Relaxed crystal structures

CeNBr (P4/nmm), relaxed in r2SCAN+rVV10:
{"group": "P4/nmm", "origin": 2, "cell": {"a": 3.932, "c": 7.982}, "sites": [["Ce", "2c", 0.25, 0.25, 0.1432], ["N", "2a", 0.75, 0.25, 0], ["Br", "2c", 0.25, 0.25, 0.6508]]}

HfNF (R-3m), relaxed in r2SCAN+rVV10:
{"group": "R-3m", "cell": {"a": 3.616, "c": 18.136}, "sites": [["Hf", "6c", 0, 0, 0.2365], ["N", "6c", 0, 0, 0.1189], ["F", "6c", 0, 0, 0.3658]]}

HfNF (R-3m), relaxed in r2SCAN+rVV10:
{"group": "R-3m", "cell": {"a": 3.513, "c": 21.446}, "sites": [["Hf", "6c", 0, 0, 0.1063], ["N", "6c", 0, 0, 0.2058], ["F", "6c", 0, 0, 0.3814]]}

HfNCl (P4/nmm), relaxed in r2SCAN+rVV10:
{"group": "P4/nmm", "origin": 2, "cell": {"a": 3.641, "c": 7.597}, "sites": [["Hf", "2c", 0.25, 0.25, 0.1339], ["N", "2a", 0.75, 0.25, 0], ["Cl", "2c", 0.25, 0.25, 0.6565]]}
